Relaxed structures: MnCo3Ga2

One point defect at a time was put into MnCo3Ga2: Ga-on-Mn antisite; Co vacancy (next to 4 Ga and 4 Mn); Ga vacancy (site 3 of 3). The perfect cell has 36 atoms. Its lattice was held, and the atoms relaxed.

A neutral Ga-on-Mn antisite in MnCo3Ga2 (P-3m1), 36-atom cell, spin-polarized, relaxed in r2SCAN (doubtful):
{"group": "P31m", "cell": {"a": 6.976, "c": 9.893}, "sites": [["Co", "1a", 0, 0, 0.4161], ["Co", "1a", 0, 0, 0.9181], ["Co", "2b", "1/3", "2/3", 0.4214], ["Co", "2b", "1/3", "2/3", 0.9169], ["Co", "3c", 0, 0.3302, 0.0836], ["Co", "3c", 0, 0.332, 0.5806], ["Co", "3c", 0, 0.6663, 0.7459], ["Co", "3c", 0, 0.6745, 0.253], ["Ga", "1a", 0, 0, 0.163], ["Ga", "1a", 0, 0, 0.6745], ["Ga", "2b", "1/3", "2/3", 0.6739], ["Ga", "3c", 0, 0.3442, 0.3284], ["Ga", "3c", 0, 0.661, 0.9973], ["Ga", "3c", 0, 0.6659, 0.5005], ["Mn", "2b", "1/3", "2/3", 0.166], ["Mn", "3c", 0, 0.3322, 0.8348]]}

A neutral Ga-on-Mn antisite in MnCo3Ga2 (P-3m1), 36-atom cell, spin-polarized, relaxed in PBEsol:
{"group": "P31m", "cell": {"a": 6.92, "c": 9.807}, "sites": [["Co", "1a", 0, 0, 0.4169], ["Co", "1a", 0, 0, 0.9187], ["Co", "2b", "1/3", "2/3", 0.4181], ["Co", "2b", "1/3", "2/3", 0.9175], ["Co", "3c", 0, 0.331, 0.0827], ["Co", "3c", 0, 0.333, 0.5823], ["Co", "3c", 0, 0.6667, 0.7489], ["Co", "3c", 0, 0.6691, 0.2505], ["Ga", "1a", 0, 0, 0.1668], ["Ga", "1a", 0, 0, 0.6737], ["Ga", "2b", "1/3", "2/3", 0.6733], ["Ga", "3c", 0, 0.3397, 0.3286], ["Ga", "3c", 0, 0.6611, 0.9979], ["Ga", "3c", 0, 0.6675, 0.5001], ["Mn", "2b", "1/3", "2/3", 0.166], ["Mn", "3c", 0, 0.3325, 0.8338]]}

A neutral Co vacancy (next to 4 Ga and 4 Mn) in MnCo3Ga2 (P-3m1), 36-atom cell, spin-polarized, relaxed in r2SCAN (doubtful):
{"group": "P31m", "cell": {"a": 6.976, "c": 9.893}, "sites": [["Co", "1a", 0, 0, 0.418], ["Co", "2b", "1/3", "2/3", 0.4205], ["Co", "2b", "1/3", "2/3", 0.9187], ["Co", "3c", 0, 0.3279, 0.5819], ["Co", "3c", 0, 0.34, 0.0843], ["Co", "3c", 0, 0.6599, 0.7439], ["Co", "3c", 0, 0.6707, 0.2515], ["Ga", "1a", 0, 0, 0.6873], ["Ga", "2b", "1/3", "2/3", 0.6731], ["Ga", "3c", 0, 0.3372, 0.3273], ["Ga", "3c", 0, 0.6647, 0.4996], ["Ga", "3c", 0, 0.6758, 0.9965], ["Mn", "1a", 0, 0, 0.1548], ["Mn", "2b", "1/3", "2/3", 0.1663], ["Mn", "3c", 0, 0.3261, 0.8366]]}

A neutral Co vacancy (next to 4 Ga and 4 Mn) in MnCo3Ga2 (P-3m1), 36-atom cell, spin-polarized, relaxed in PBEsol:
{"group": "P31m", "cell": {"a": 6.92, "c": 9.807}, "sites": [["Co", "1a", 0, 0, 0.4157], ["Co", "2b", "1/3", "2/3", 0.4174], ["Co", "2b", "1/3", "2/3", 0.9197], ["Co", "3c", 0, 0.3276, 0.5837], ["Co", "3c", 0, 0.3448, 0.0834], ["Co", "3c", 0, 0.6595, 0.7472], ["Co", "3c", 0, 0.6686, 0.2484], ["Ga", "1a", 0, 0, 0.6919], ["Ga", "2b", "1/3", "2/3", 0.6731], ["Ga", "3c", 0, 0.334, 0.3269], ["Ga", "3c", 0, 0.6664, 0.4992], ["Ga", "3c", 0, 0.6845, 0.9956], ["Mn", "1a", 0, 0, 0.1552], ["Mn", "2b", "1/3", "2/3", 0.1663], ["Mn", "3c", 0, 0.3253, 0.8377]]}

A neutral Ga vacancy (site 3 of 3) in MnCo3Ga2 (P-3m1), 36-atom cell, spin-polarized, relaxed in r2SCAN (doubtful):
{"group": "P31m", "cell": {"a": 6.976, "c": 9.893}, "sites": [["Co", "1a", 0, 0, 0.4251], ["Co", "1a", 0, 0, 0.8954], ["Co", "2b", "1/3", "2/3", 0.4185], ["Co", "2b", "1/3", "2/3", 0.9176], ["Co", "3c", 0, 0.3334, 0.5825], ["Co", "3c", 0, 0.3343, 0.0827], ["Co", "3c", 0, 0.6645, 0.2549], ["Co", "3c", 0, 0.6859, 0.7453], ["Ga", "2b", "1/3", "2/3", 0.6756], ["Ga", "3c", 0, 0.3315, 0.3265], ["Ga", "3c", 0, 0.6698, 0.5015], ["Ga", "3c", 0, 0.6711, 0], ["Mn", "1a", 0, 0, 0.1674], ["Mn", "2b", "1/3", "2/3", 0.1631], ["Mn", "3c", 0, 0.3434, 0.8361]]}

A neutral Ga vacancy (site 3 of 3) in MnCo3Ga2 (P-3m1), 36-atom cell, spin-polarized, relaxed in PBEsol (doubtful: the result may have an error that comes from the set-up or the analysis):
{"group": "P31m", "cell": {"a": 6.92, "c": 9.807}, "sites": [["Co", "1a", 0, 0, 0.4153], ["Co", "1a", 0, 0, 0.9039], ["Co", "2b", "1/3", "2/3", 0.4186], ["Co", "2b", "1/3", "2/3", 0.9206], ["Co", "3c", 0, 0.3322, 0.5847], ["Co", "3c", 0, 0.3366, 0.0819], ["Co", "3c", 0, 0.6679, 0.2508], ["Co", "3c", 0, 0.6819, 0.7481], ["Ga", "2b", "1/3", "2/3", 0.6758], ["Ga", "3c", 0, 0.3348, 0.3278], ["Ga", "3c", 0, 0.6712, 0.9985], ["Ga", "3c", 0, 0.6723, 0.5037], ["Mn", "1a", 0, 0, 0.1621], ["Mn", "2b", "1/3", "2/3", 0.1675], ["Mn", "3c", 0, 0.3377, 0.8314]]}
